Relaxed point defects in ZnAsLi (F-43m)

Each is one defect in a periodic cell, named by the atoms that it adds and removes. Nearby atoms may have rearranged, and its site needn't be the most stable one. Unless it was free, the lattice is the bulk crystal's, which may come from another functional.

One As vacancy (As15Li16Zn16, charge -1, atomic moments summing to 0.9 μB), relaxed in r2SCAN:
47
Lattice="-5.9059 5.9059 -5.9059 5.9059 5.9059 -5.9059 -5.9059 -5.9059 -5.9059" pbc="T T T"
Zn -2.91 5.929 -14.712
As -4.436 4.467 -13.327
Zn -8.816 2.913 -11.841
Li -5.907 2.96 -11.838
Zn -2.924 2.971 -11.837
Li -2.95 5.908 -11.786
Zn -0.007 5.887 -11.812
Li -9.096 0.248 -11.607
Li 0.255 2.644 -11.54
As -7.415 -1.436 -10.351
As -1.47 -1.459 -10.337
As -4.42 1.482 -10.348
As -7.397 4.411 -10.336
As -1.453 4.4 -10.347
As 1.457 7.384 -10.347
Li 0.224 0.287 -9.138
Li -9.075 2.72 -9.079
Li -5.903 -0.005 -8.851
Zn -5.911 2.958 -8.862
Li -2.937 2.95 -8.861
Zn -2.949 5.893 -8.854
Li 0.005 5.899 -8.875
Li -2.95 8.854 -8.889
Zn -0.012 8.875 -8.877
Zn -5.925 -2.941 -8.836
Zn -2.937 -0.013 -8.847
Zn 0.01 2.925 -8.8
As -4.434 -1.511 -7.355
As -7.376 1.491 -7.378
As -1.497 1.466 -7.366
As -4.423 4.425 -7.396
As 1.479 4.434 -7.379
As -1.462 7.369 -7.409
Li -2.96 -0.003 -5.896
Zn -0.017 -0.001 -5.928
Li -5.909 2.963 -5.91
Zn -2.961 2.958 -5.912
Li -0.015 2.965 -5.887
Zn 2.953 2.967 -5.913
Zn -0.011 5.908 -5.917
Li 2.968 5.914 -5.92
As 1.458 1.48 -4.434
Zn -2.958 -0.002 -2.959
Li -0.01 -0.003 -2.98
Li -2.966 2.95 -2.979
As -1.497 1.492 -1.506
Zn 0.003 0.027 -0.049

One As vacancy (As15Li16Zn16, charge -4, atomic moments summing to 0.4 μB), relaxed in r2SCAN:
47
Lattice="-5.9059 5.9059 -5.9059 5.9059 5.9059 -5.9059 -5.9059 -5.9059 -5.9059" pbc="T T T"
As -7.376 4.39 -16.175
Li -5.741 5.903 -14.763
Li -2.974 8.763 -14.763
Li -8.851 2.911 -14.691
Zn -5.897 2.894 -14.691
As -4.492 4.336 -13.199
As -1.414 7.45 -13.218
Li -2.942 5.894 -11.993
Li -2.858 0.001 -11.765
Li -5.944 2.892 -11.754
Zn -2.981 2.943 -11.804
Zn -5.896 5.828 -11.756
Zn -2.877 8.856 -11.752
Li -8.875 -0.007 -11.717
Zn -11.637 0.047 -11.641
Zn -8.904 2.789 -11.647
As -1.47 4.435 -10.357
Zn -10.279 1.433 -10.294
As -4.413 1.43 -10.293
As -7.343 4.43 -10.274
As -4.385 7.339 -10.329
Li -8.845 -2.777 -8.853
Li -6.144 -0.015 -8.851
Zn 0.175 2.782 -8.905
Li -2.859 2.901 -8.866
Li 0.05 5.826 -8.859
Zn -2.903 5.86 -8.877
Zn -2.956 -0.045 -8.819
Zn -5.861 2.938 -8.792
Li -5.859 5.895 -8.787
As -7.37 -4.416 -7.388
As -4.448 -1.472 -7.391
As -4.351 4.371 -7.403
As -1.431 7.316 -7.388
As -1.474 1.405 -7.344
As 1.557 4.447 -7.33
Li -2.951 -0.08 -5.868
Zn -5.905 0.056 -5.908
Zn -2.876 2.89 -5.906
Li 0.061 2.899 -5.945
Li -5.853 2.983 -5.863
Zn 0.049 5.833 -5.896
Li -5.82 -3.04 -5.823
As -1.404 4.348 -4.508
As -4.388 1.469 -4.394
Zn 0.003 2.951 -3.01
Zn -2.905 0.022 -2.913

One Li vacancy (As16Li15Zn16, charge -1), loosely relaxed in r2SCAN:
47
Lattice="-5.9059 5.9059 -5.9059 5.9059 5.9059 -5.9059 -5.9059 -5.9059 -5.9059" pbc="T T T"
As -7.386 1.48 -13.285
As -4.426 4.437 -13.298
Li -8.869 0.006 -11.808
Li -5.914 2.968 -11.81
Zn -2.954 2.953 -11.814
Li -2.944 5.914 -11.825
As -7.387 -1.47 -10.334
As -4.438 1.479 -10.336
As -1.471 4.426 -10.336
Li -5.914 0.008 -8.854
Zn -2.954 0 -8.861
Li 0.006 0.01 -8.876
Zn -8.86 0.068 -8.862
Zn -5.976 2.952 -8.862
Li -2.953 2.951 -8.864
Zn 0.068 2.953 -8.861
Zn -2.954 5.906 -8.861
Li 0.009 5.896 -8.854
Li -2.952 8.858 -8.863
Zn 0 8.859 -8.861
As -4.427 -1.48 -7.378
As -7.391 1.483 -7.394
As -1.472 1.479 -7.389
As -4.437 4.424 -7.391
As 1.483 4.423 -7.394
Zn 2.952 2.953 -5.976
Zn -5.877 -5.878 -5.88
Li -5.897 -2.964 -5.904
Zn -5.935 0.029 -5.937
Li -2.942 -0.01 -5.901
Zn -0.029 -0.029 -5.879
Li -5.913 2.941 -5.921
Zn -2.954 2.953 -5.909
Li 0.008 2.963 -5.92
Zn 0.028 5.877 -5.937
Li 2.941 5.896 -5.919
Zn -2.954 -2.954 -5.843
As -4.423 -4.421 -4.426
As -1.488 -1.487 -4.424
As -4.427 1.469 -4.429
As 1.479 1.481 -4.44
As 4.425 4.425 -4.44
Zn -2.954 -0.065 -2.956
Li -0.01 -0.01 -2.968
Li -2.953 2.951 -2.958
Zn 0 2.953 -2.955
As -1.482 1.469 -1.484

One interstitial As atom (As17Li16Zn16, charge +1), relaxed in r2SCAN:
49
Lattice="-5.9059 5.9059 -5.9059 5.9059 5.9059 -5.9059 -5.9059 -5.9059 -5.9059" pbc="T T T"
As -4.38 7.302 -16.026
Zn -5.858 2.902 -14.674
Li -5.913 5.815 -14.663
Zn -2.887 5.82 -14.661
Li -2.879 8.856 -14.661
Li -8.925 2.854 -14.587
As -7.303 1.431 -13.222
As -1.596 1.435 -13.228
As -4.371 4.387 -13.21
As -1.438 7.333 -13.211
Li -1.055 4.012 -12.828
Li -8.9 0.029 -11.795
Zn -5.846 -0.027 -11.776
Li -5.838 2.914 -11.75
Zn -5.862 5.88 -11.772
Zn -2.924 8.815 -11.768
Li -2.941 -0.089 -11.697
Zn -8.615 2.912 -11.663
Zn -3.016 2.877 -11.666
Li -2.926 5.883 -11.715
Zn 0.083 5.975 -11.668
Li 0.039 8.793 -11.743
Zn 0.012 11.579 -11.688
As -4.405 1.434 -10.255
As -1.423 4.388 -10.288
As -4.382 7.331 -10.334
As 1.526 7.37 -10.253
As -7.291 4.414 -10.238
As -1.463 10.238 -10.239
Li -5.906 0.022 -8.876
Zn -2.881 0.007 -8.853
Li 2.944 8.845 -8.866
Zn -5.851 2.903 -8.767
Li -2.894 2.918 -8.805
Zn 0.033 2.928 -8.82
Zn -2.884 5.847 -8.816
Zn 2.961 5.827 -8.839
Li 0.049 5.862 -8.8
Li -5.804 5.965 -8.691
As -4.398 -1.332 -7.351
As -1.443 1.44 -7.326
As -4.387 4.351 -7.321
As 1.519 4.4 -7.322
As -5.166 -3.683 -6.532
Zn -2.922 2.898 -5.874
Li 0.045 2.913 -5.933
Li -2.869 -0.011 -5.796
As -1.452 4.406 -4.417
Zn 0.044 2.906 -3.183

One interstitial As atom (As17Li16Zn16, charge -1), loosely relaxed in r2SCAN:
49
Lattice="-5.9059 5.9059 -5.9059 5.9059 5.9059 -5.9059 -5.9059 -5.9059 -5.9059" pbc="T T T"
As -3.664 7.656 -15.288
Li -5.664 6.062 -15.011
Zn -5.94 2.914 -14.724
Zn -2.794 5.61 -14.557
As -4.453 4.333 -13.236
As -1.38 7.307 -13.179
Li -0.545 3.471 -12.337
Zn -5.912 0.002 -11.799
Li -2.948 -0.01 -11.78
Li -5.965 2.886 -11.785
Zn -3.036 2.876 -11.791
Zn -5.916 5.878 -11.826
Li -2.961 5.864 -11.769
Zn 0.061 5.938 -11.738
Zn -2.957 8.795 -11.736
Li -9.078 0.167 -11.564
As -4.429 1.444 -10.337
As -1.486 4.435 -10.28
As -4.431 7.34 -10.333
As -1.483 10.272 -10.308
Li -5.917 -0.006 -8.903
Zn -2.951 0 -8.878
Zn -5.824 2.873 -8.875
Li -2.895 2.881 -8.883
Li -5.903 5.86 -8.9
Li 2.917 8.797 -8.885
Zn 0.068 2.941 -8.828
Zn -2.95 5.883 -8.84
Li -0.004 5.905 -8.832
Li -2.976 8.811 -8.836
Li -8.319 3.466 -8.323
As -4.409 -1.416 -7.466
As -1.433 1.425 -7.423
As -4.404 4.332 -7.428
As 1.444 4.486 -7.307
As -1.514 7.338 -7.349
Zn -6.053 5.633 -6.11
Zn -3.017 -2.95 -5.969
Zn -2.912 2.903 -5.954
Li -2.952 -0.006 -5.941
Li -5.867 2.898 -5.88
Li 0.026 2.895 -5.936
As -5.163 -4.136 -5.378
As -1.482 -1.476 -4.482
As -1.468 4.353 -4.46
As -4.427 1.486 -4.43
Zn -3.017 0.03 -3.021
Zn 0.003 2.889 -3.029
As -1.569 1.406 -1.579

One interstitial As atom (As17Li16Zn16, charge -3), loosely relaxed in r2SCAN:
49
Lattice="-5.9059 5.9059 -5.9059 5.9059 5.9059 -5.9059 -5.9059 -5.9059 -5.9059" pbc="T T T"
Li -2.998 2.987 -14.792
As -4.435 4.435 -13.288
As -1.476 7.382 -13.259
Zn -6.007 -0.001 -11.81
Li -2.927 0.022 -11.801
Zn -0.042 0.047 -11.77
Zn -2.908 2.892 -11.769
Li -0.013 2.912 -11.792
Zn -8.751 2.956 -11.807
Li -5.947 2.983 -11.834
Li -2.981 5.921 -11.83
Zn -0.01 5.977 -11.793
Zn -2.944 8.783 -11.797
As -1.475 1.458 -10.362
As -10.019 1.487 -10.326
As -4.741 1.474 -10.332
As -1.466 4.68 -10.33
As -1.487 10.06 -10.328
Zn -8.756 0.006 -8.857
Zn -2.918 0.049 -8.932
Li -0.025 0.02 -8.899
Zn -6.01 2.949 -8.862
Li -2.93 2.912 -8.899
Zn -0.029 2.884 -8.932
Li -5.864 5.881 -8.88
Zn -2.931 5.975 -8.878
Zn -0.019 8.782 -8.874
Li -2.993 -2.984 -8.824
Li -5.953 -0.024 -8.826
Li -8.804 2.986 -8.824
Li 0.036 5.93 -8.83
As -4.43 -1.474 -7.38
As -4.424 4.426 -7.384
As 1.476 4.429 -7.382
As -1.476 7.38 -7.402
As -1.474 1.483 -7.139
Li -2.979 -0.019 -5.891
Li -5.87 2.933 -5.927
Li 0.03 2.979 -5.885
Li -2.914 5.881 -5.929
Zn -0.014 0.024 -5.838
Zn -2.935 2.933 -5.834
As -1.472 -1.447 -4.43
As -4.429 1.472 -4.429
As 1.476 1.478 -4.43
As -1.479 4.41 -4.43
Zn -2.94 0.014 -3.029
Zn -0.015 2.943 -3.032
As -1.479 1.485 -1.76

One interstitial As atom (As17Li16Zn16, charge -2, atomic moments summing to 0.6 μB), loosely relaxed in r2SCAN:
49
Lattice="-5.9059 5.9059 -5.9059 5.9059 5.9059 -5.9059 -5.9059 -5.9059 -5.9059" pbc="T T T"
As -4.432 4.44 -13.283
As -1.474 7.383 -13.225
Li -2.984 0.073 -11.847
Zn -2.96 2.871 -11.818
Zn -8.749 2.954 -11.815
Li -5.962 2.98 -11.842
Li -2.966 5.903 -11.816
Zn -0.007 5.917 -11.801
Zn -2.951 8.845 -11.804
As -1.466 1.415 -10.353
As -10.017 1.485 -10.329
As -4.732 1.482 -10.333
As -1.474 4.521 -10.339
As -4.396 7.386 -10.338
As 1.438 7.38 -10.336
As -1.483 10.207 -10.327
Zn -2.969 0.066 -8.861
Zn -6.015 2.948 -8.857
Li -2.971 2.861 -8.851
Zn 0.014 2.86 -8.881
Li -5.868 5.889 -8.884
Zn -2.94 5.921 -8.879
Li 0.011 5.899 -8.852
Zn -0.011 8.839 -8.866
Li 2.902 8.896 -8.903
Li -2.978 -2.959 -8.841
Zn -8.748 0.01 -8.849
Li -5.957 -0.017 -8.82
Li 0.05 0.07 -8.838
Li -8.796 2.982 -8.817
As -4.434 -1.487 -7.38
As -4.424 4.417 -7.386
As 1.475 4.438 -7.387
As -1.477 7.381 -7.44
As -1.478 1.484 -7.132
Zn -5.883 -5.841 -5.923
Li -5.867 -3.052 -5.93
Li -2.989 -0.017 -5.878
Li -5.888 2.958 -5.912
Li 0.035 2.979 -5.882
Li -2.903 5.885 -5.943
Zn -0.101 5.915 -5.915
Zn -0.009 0.026 -5.826
Zn -2.941 2.932 -5.821
As -1.476 -1.445 -4.428
As -1.475 4.418 -4.432
Zn -2.951 0.025 -3.035
Zn -0.011 2.942 -3.043
As -1.484 1.497 -1.755

As in place of one Li atom (As17Li15Zn16, charge +4), loosely relaxed in r2SCAN:
48
Lattice="-5.9059 5.9059 -5.9059 5.9059 5.9059 -5.9059 -5.9059 -5.9059 -5.9059" pbc="T T T"
Zn -2.96 5.719 -14.77
As -1.578 7.478 -13.388
As -4.439 4.404 -13.28
Li -0.001 2.922 -11.812
Li -5.908 2.991 -11.808
Zn -2.953 2.954 -11.813
Li -2.926 5.908 -11.823
Zn -6.152 0.248 -11.565
Zn -2.949 8.855 -11.643
As -1.469 -1.466 -10.318
As -4.413 1.469 -10.344
As -10.249 1.554 -10.258
As -1.495 4.438 -10.344
As -4.439 7.372 -10.318
Zn -2.953 0 -8.86
Li -0.004 0.001 -8.889
As -8.851 2.943 -8.879
Zn -0.176 2.941 -8.87
Zn -5.729 2.96 -8.861
Li -2.952 2.951 -8.865
Li -5.902 5.901 -8.886
Zn -2.954 5.906 -8.861
Li -2.952 8.858 -8.869
Zn -0.001 8.858 -8.861
Li -5.912 0.009 -8.821
Li 0.009 5.891 -8.824
As 1.586 4.324 -7.49
As -7.375 -4.407 -7.373
As -4.439 -1.466 -7.41
As -1.497 1.469 -7.376
As -4.408 4.435 -7.377
As -1.466 7.37 -7.409
Zn -2.957 -2.956 -6.098
Zn 0.227 0.227 -6.136
Zn -6.126 5.684 -6.129
Li -2.924 -0.007 -5.909
Li -5.907 2.925 -5.917
Zn -2.953 2.952 -5.907
Li 0.008 2.985 -5.922
Li -2.984 5.906 -5.909
Li 2.926 5.899 -5.918
Zn -5.669 -0.239 -5.67
As -4.439 1.497 -4.442
As -1.467 4.407 -4.443
As -1.569 -1.564 -4.345
Zn -2.943 0.176 -2.961
Li -2.952 2.95 -2.957
Zn 0 2.952 -2.955

As in place of one Li atom (As17Li15Zn16, charge -2), loosely relaxed in r2SCAN:
48
Lattice="-5.9059 5.9059 -5.9059 5.9059 5.9059 -5.9059 -5.9059 -5.9059 -5.9059" pbc="T T T"
As -5.151 6.542 -15.921
Zn -2.974 5.935 -14.741
As -4.348 4.395 -13.207
Zn -5.846 0.045 -11.794
Li -2.928 0.079 -11.78
Li -5.878 2.975 -11.782
Zn -2.911 2.965 -11.771
Li -2.882 5.927 -11.798
Li -9.052 0.322 -11.6
As -1.533 10.274 -10.381
As -7.388 -1.395 -10.346
As -4.417 1.537 -10.311
As -1.384 4.419 -10.347
As -4.368 7.437 -10.318
Li -8.835 -2.91 -8.875
Zn -5.898 -2.878 -8.874
Li -5.937 0.076 -8.87
Zn -3.005 0.063 -8.903
Zn -5.935 3.006 -8.865
Li -2.875 2.971 -8.89
Zn -2.879 5.9 -8.876
Li 0.077 5.901 -8.864
Li -5.82 5.976 -8.894
Zn 0.046 8.819 -8.894
Zn 0.128 3.006 -8.837
Li -0.489 -0.477 -8.319
As -7.347 -4.372 -7.417
As -4.411 -1.398 -7.434
As -7.349 1.5 -7.356
As -4.375 4.423 -7.441
As -1.433 7.398 -7.422
As -1.453 1.573 -7.334
As 1.506 4.529 -7.31
Zn -2.775 -2.731 -6.114
Zn -6.015 5.745 -6.142
Zn 2.962 2.962 -5.97
Zn -5.895 0.053 -5.913
Li -2.908 0.066 -5.896
Li -5.857 2.938 -5.905
Zn -2.923 3.001 -5.881
Li 0.048 3.04 -5.889
Zn 0.094 0.099 -5.827
Li -5.582 -3.174 -5.683
As -1.343 -1.337 -4.462
As -4.377 1.492 -4.414
As -3.513 -3.426 -3.983
Li 2.96 2.976 -2.99
Zn -2.886 -0.027 -2.945

As in place of one Li atom (As17Li15Zn16, charge -4), relaxed in r2SCAN:
48
Lattice="-5.9059 5.9059 -5.9059 5.9059 5.9059 -5.9059 -5.9059 -5.9059 -5.9059" pbc="T T T"
Zn -5.934 2.984 -14.724
Li -2.984 3.043 -14.74
Li -5.416 6.308 -14.498
As -3.676 8.092 -14.018
As -7.489 1.553 -13.295
As -4.505 4.34 -13.189
Li -3.202 6.295 -12.157
Zn -2.797 8.892 -11.949
Li -3.018 0.058 -11.761
Zn -2.997 2.959 -11.788
Zn -6.007 0.233 -11.724
Li -6.024 2.96 -11.722
As -7.384 -1.442 -10.332
As -4.412 1.543 -10.265
As -1.467 4.441 -10.33
As 1.549 7.417 -10.254
As -4.525 7.274 -10.227
Li -2.979 8.824 -8.965
Li -5.754 -0.1 -8.854
Zn 0.12 3.025 -8.946
Li -0.128 6.05 -8.865
Zn -2.935 -0.018 -8.84
Zn -8.64 0.101 -8.814
Zn -5.911 2.863 -8.772
Li -2.855 2.924 -8.834
Zn -2.997 5.88 -8.847
Zn 2.82 5.868 -8.766
As 4.312 7.392 -7.457
As -4.353 -1.568 -7.424
As -4.41 4.347 -7.432
As -1.548 1.401 -7.314
As 1.219 4.855 -7.254
As -6.884 1.272 -7.212
Li 0.473 2.654 -6.313
Li -6.059 -2.92 -6.059
Zn -3.082 -3.044 -5.877
Zn -2.928 2.923 -5.888
Li -3.021 5.865 -5.921
Zn -5.655 -0.12 -5.789
Li -2.95 -0.071 -5.848
Zn -0.15 -0.145 -5.758
Li -5.784 2.914 -5.826
As -4.71 -4.524 -4.876
As 4.423 4.426 -4.474
As -1.634 -1.612 -4.295
Zn -0.033 2.909 -2.982
Li -0.122 -0.101 -2.947
Zn -0.105 -0.089 -0.23

As in place of one Li atom (As17Li15Zn16, charge +1, atomic moments summing to 0.5 μB), loosely relaxed in r2SCAN:
48
Lattice="-5.9059 5.9059 -5.9059 5.9059 5.9059 -5.9059 -5.9059 -5.9059 -5.9059" pbc="T T T"
Zn -2.941 5.787 -14.735
As -1.491 1.492 -13.28
As -4.437 4.416 -13.277
As -1.453 7.326 -13.183
Li -8.852 0.002 -11.809
Zn -5.909 0.013 -11.802
Li -2.985 0.011 -11.804
Li -5.916 2.951 -11.806
Zn -2.956 2.955 -11.794
Li -0.029 2.978 -11.826
Li -2.97 5.884 -11.769
Li 0.006 8.869 -11.781
Zn 0.053 5.836 -11.723
As 1.4 1.441 -10.371
As -1.487 -1.462 -10.329
As -4.437 1.484 -10.329
As -1.48 4.43 -10.317
As 1.464 7.398 -10.323
As -8.606 2.704 -9.131
Li -5.916 0.003 -8.864
Zn -2.953 0.013 -8.861
Li -2.946 2.952 -8.863
Zn -2.959 5.918 -8.864
Li 2.948 8.846 -8.857
Zn -0.012 8.865 -8.865
Li -0.026 -0.013 -8.831
Zn -5.813 2.943 -8.838
Zn -0.015 2.985 -8.828
Li 0.005 5.907 -8.834
Zn 2.927 5.938 -8.841
As -4.441 -1.467 -7.403
As -1.479 1.495 -7.381
As -4.429 4.435 -7.377
As 1.474 4.446 -7.371
As -1.484 7.387 -7.395
Zn -2.957 -2.935 -6.038
Zn 0.063 0.089 -5.989
Li -2.985 0.047 -5.931
Zn -2.957 2.955 -5.886
Li 0.006 2.986 -5.904
Zn 2.934 2.97 -5.891
As -1.468 -1.369 -4.485
As 1.465 1.486 -4.422
As -1.482 4.424 -4.428
Zn -0.012 2.951 -2.957
Li 2.948 2.961 -2.979
Li 0.007 0.027 -2.936
Zn -0.092 -0.08 -0.091

As in place of one Li atom (As17Li15Zn16, charge -1, atomic moments summing to 0.5 μB), loosely relaxed in r2SCAN:
48
Lattice="-5.9059 5.9059 -5.9059 5.9059 5.9059 -5.9059 -5.9059 -5.9059 -5.9059" pbc="T T T"
As -5.091 6.586 -15.897
Zn -2.904 5.88 -14.661
As -4.344 4.398 -13.22
Zn -5.857 0.04 -11.809
Li -2.94 0.065 -11.801
Li -5.866 2.98 -11.794
Zn -2.903 2.957 -11.779
Li -2.882 5.936 -11.785
Li -9.027 0.271 -11.667
Zn -5.799 6.01 -11.738
As -7.235 4.574 -10.377
As -7.387 -1.404 -10.342
As -4.419 1.53 -10.324
As -1.393 4.424 -10.346
As -4.364 7.441 -10.318
Zn -5.894 -2.891 -8.864
Li -5.912 0.065 -8.872
Zn -3.007 0.06 -8.913
Zn -5.926 3.012 -8.871
Li -2.911 2.978 -8.888
Zn -2.886 5.912 -8.866
Li 0.065 5.92 -8.864
Li -5.819 5.98 -8.889
Zn 0.055 8.821 -8.899
Zn 0.018 3.027 -8.759
Li -0.487 -0.477 -8.323
As -7.348 -4.383 -7.407
As -4.404 -1.412 -7.425
As -7.342 1.504 -7.368
As -4.381 4.438 -7.427
As -1.432 7.409 -7.412
As -1.475 1.562 -7.334
As 1.496 4.511 -7.334
Zn -2.757 -2.726 -6.1
Zn -6.016 5.759 -6.118
Zn 2.958 2.962 -5.976
Zn -5.884 0.041 -5.926
Li -2.913 0.062 -5.9
Li -5.859 2.941 -5.914
Zn -2.938 3.01 -5.885
Li 0.046 3.027 -5.876
Li -5.605 -3.131 -5.75
As 4.378 4.38 -4.481
As -4.382 1.49 -4.425
As -3.538 -3.405 -3.954
Zn -2.888 -0.029 -2.954
Li -2.923 2.969 -2.969
Li 2.969 2.98 -2.989

As in place of one Zn atom (As17Li16Zn15, charge +3), relaxed in r2SCAN:
48
Lattice="-5.9059 5.9059 -5.9059 5.9059 5.9059 -5.9059 -5.9059 -5.9059 -5.9059" pbc="T T T"
Li -5.905 5.901 -14.668
As -4.412 4.406 -13.273
Zn -8.834 2.97 -11.889
Li -5.906 2.949 -11.815
Li -2.952 5.9 -11.815
Zn -2.98 2.972 -11.736
As -10.357 1.434 -10.374
As -7.399 4.409 -10.353
As -4.415 7.393 -10.353
As -4.451 1.494 -10.315
As -1.493 4.441 -10.32
As 1.491 7.363 -10.32
Li -5.906 5.901 -8.968
Li -5.905 -0.004 -8.86
Zn -5.977 2.935 -8.874
Li -2.898 2.899 -8.915
Zn 2.927 5.825 -8.881
Li -0.001 5.902 -8.861
Zn -2.928 5.977 -8.88
Zn -8.833 -0.082 -8.837
Zn -2.98 0.072 -8.837
Li -8.806 2.997 -8.818
Zn -0.069 2.962 -8.846
Li -3.006 8.803 -8.819
Zn 0.069 8.843 -8.845
As -4.412 -1.465 -7.403
As -7.401 1.457 -7.402
As -1.495 1.491 -7.368
As 1.454 4.401 -7.408
As -1.456 7.403 -7.408
As -4.454 4.462 -7.346
As 4.45 7.34 -7.346
Zn 2.926 2.927 -5.984
Li -5.904 -2.856 -5.908
Zn -5.906 -0.002 -5.905
Li -2.952 -0.005 -5.91
Zn -0.001 -0.002 -5.905
Li -5.908 2.844 -5.908
Li -0.001 2.948 -5.908
As -5.904 5.899 -5.917
Li -2.813 5.9 -5.909
Zn -0.001 5.904 -5.906
Li 2.813 5.9 -5.909
Zn -2.926 2.926 -5.829
As 4.45 4.463 -4.47
As -1.455 4.403 -4.407
Li -3.006 2.993 -3.008
Zn 0.07 2.963 -2.966

Li in place of one As atom (As15Li17Zn16, charge +4), loosely relaxed in r2SCAN:
48
Lattice="-5.9059 5.9059 -5.9059 5.9059 5.9059 -5.9059 -5.9059 -5.9059 -5.9059" pbc="T T T"
As -7.291 4.471 -16.246
Li -6.782 4.967 -13.822
As -4.343 4.44 -13.302
Zn -8.511 3.234 -12.097
Li -8.772 0.008 -11.813
Zn -5.841 0.006 -11.809
Li -5.79 2.932 -11.799
Zn -3.025 2.934 -11.79
Zn -5.726 5.995 -11.775
Zn -2.877 8.857 -11.82
Li -2.865 5.917 -11.734
As -7.297 4.442 -10.355
Li -1.124 1.423 -10.303
As -4.381 1.481 -10.34
As -1.381 4.397 -10.323
As -4.308 7.386 -10.342
Li -5.799 0.018 -8.885
Zn -3.039 0.031 -8.885
Li -8.77 2.95 -8.869
Zn -5.842 2.95 -8.865
Li -5.785 5.921 -8.937
Zn -2.879 5.916 -8.859
Li 0.123 5.978 -8.879
Li -2.871 8.841 -8.95
Zn 0.178 8.82 -8.949
Li -2.988 2.974 -8.848
Zn -8.504 -0.29 -8.574
Zn -0.208 3.306 -8.517
As -7.29 -4.439 -7.353
As -4.335 -1.483 -7.379
As -7.302 1.469 -7.378
As -1.379 1.487 -7.43
As -4.333 4.431 -7.39
As 1.564 4.43 -7.391
As -1.394 7.395 -7.398
Li -6.697 -2.09 -6.767
Zn -6.116 5.554 -6.269
Li -2.869 0.09 -5.896
Li -5.788 2.887 -5.901
Zn -2.877 2.958 -5.906
Li 2.91 5.886 -5.936
Zn -5.735 0.055 -5.832
Li 0.119 2.943 -5.846
As -4.308 1.48 -4.435
As -1.398 4.423 -4.43
Zn -2.879 -0.002 -2.963
Li -2.866 2.872 -2.971
Zn 0.168 2.877 -3.01

Li in place of one As atom (As15Li17Zn16, charge +3, atomic moments summing to 0.3 μB), relaxed in r2SCAN:
48
Lattice="-5.9059 5.9059 -5.9059 5.9059 5.9059 -5.9059 -5.9059 -5.9059 -5.9059" pbc="T T T"
As -7.279 4.474 -16.24
Li -6.847 4.893 -13.749
As -4.336 4.451 -13.313
Zn -8.652 3.084 -11.945
Li -5.817 2.938 -11.803
Zn -3.03 2.934 -11.792
Li -2.852 5.916 -11.761
Zn -5.723 5.981 -11.765
Zn -2.845 8.86 -11.832
Li -8.871 0.158 -11.663
As -7.288 4.443 -10.356
As -4.389 1.48 -10.34
Li -1.031 1.452 -10.313
As -1.368 4.391 -10.333
As -4.29 7.385 -10.343
Li -8.874 2.796 -9.024
Li -5.82 0.01 -8.876
Zn -3.033 0.032 -8.89
Li -5.774 5.917 -8.931
Li 0.13 5.972 -8.873
Li -2.86 8.84 -8.927
Zn 0.182 8.81 -8.936
Zn -5.858 2.973 -8.848
Li -2.972 2.973 -8.847
Zn -2.846 5.916 -8.845
Zn -8.628 -0.15 -8.712
Zn -0.144 3.269 -8.55
As -7.28 -4.431 -7.35
As -4.328 -1.492 -7.371
As -7.291 1.47 -7.378
As -1.368 1.476 -7.433
As -4.307 4.442 -7.378
As 1.593 4.421 -7.4
As -1.385 7.397 -7.397
Li -6.753 -2.027 -6.832
Zn -6.056 5.588 -6.23
Li -2.858 0.065 -5.895
Li -5.777 2.893 -5.903
Li 0.128 2.948 -5.853
Zn -2.844 2.971 -5.91
Zn 0.05 5.893 -5.927
Li 2.929 5.889 -5.932
Zn -5.729 0.063 -5.843
As -4.291 1.482 -4.436
As -1.387 4.424 -4.429
Zn -2.849 -0.018 -2.967
Li -2.854 2.898 -2.972
Zn 0.176 2.888 -3.019
